Relaxed crystal structures

NaZr2Cl6F2 (Immm), relaxed in r2SCAN+rVV10:
{"group": "Immm", "cell": {"a": 4.123, "b": 10.45, "c": 11.956}, "sites": [["Na", "2a", 0, 0, 0], ["Zr", "4h", 0, 0.1613, 0.5], ["Cl", "4i", 0, 0, 0.3405], ["Cl", "8l", 0, 0.3334, 0.362], ["F", "4g", 0, 0.3533, 0]]}

Cu2MoBr6 (R-3), relaxed in r2SCAN+rVV10:
{"group": "R-3", "cell": {"a": 6.56, "c": 18.438}, "sites": [["Cu", "6c", 0, 0, 0.256], ["Mo", "3a", 0, 0, 0], ["Br", "18f", 0.0194, 0.3253, 0.0821]]}

Cu2MoBr6 (R-3), relaxed in r2SCAN+D4:
{"group": "R-3", "cell": {"a": 6.587, "c": 18.653}, "sites": [["Cu", "6c", 0, 0, 0.2572], ["Mo", "3a", 0, 0, 0], ["Br", "18f", 0.0167, 0.3229, 0.0814]]}

Co(ClO4)2 (R-3), relaxed in r2SCAN+rVV10:
{"group": "R-3", "cell": {"a": 4.782, "c": 20.87}, "sites": [["Co", "3a", 0, 0, 0], ["Cl", "6c", 0, 0, 0.2506], ["O", "6c", 0, 0, 0.1832], ["O", "18f", 0.0122, 0.2928, 0.7247]]}

Co(ClO4)2 (R-3), relaxed in r2SCAN:
{"group": "R-3", "cell": {"a": 4.828, "c": 21.906}, "sites": [["Co", "3a", 0, 0, 0], ["Cl", "6c", 0, 0, 0.2544], ["O", "6c", 0, 0, 0.1902], ["O", "18f", 0.018, 0.2927, 0.7221]]}

Hg2MnBr6 (P-31m), relaxed in r2SCAN+rVV10:
{"group": "P-31m", "cell": {"a": 6.882, "c": 6.253}, "sites": [["Hg", "2c", "1/3", "2/3", 0], ["Mn", "1a", 0, 0, 0], ["Br", "6k", 0.3189, 0, 0.2502]]}
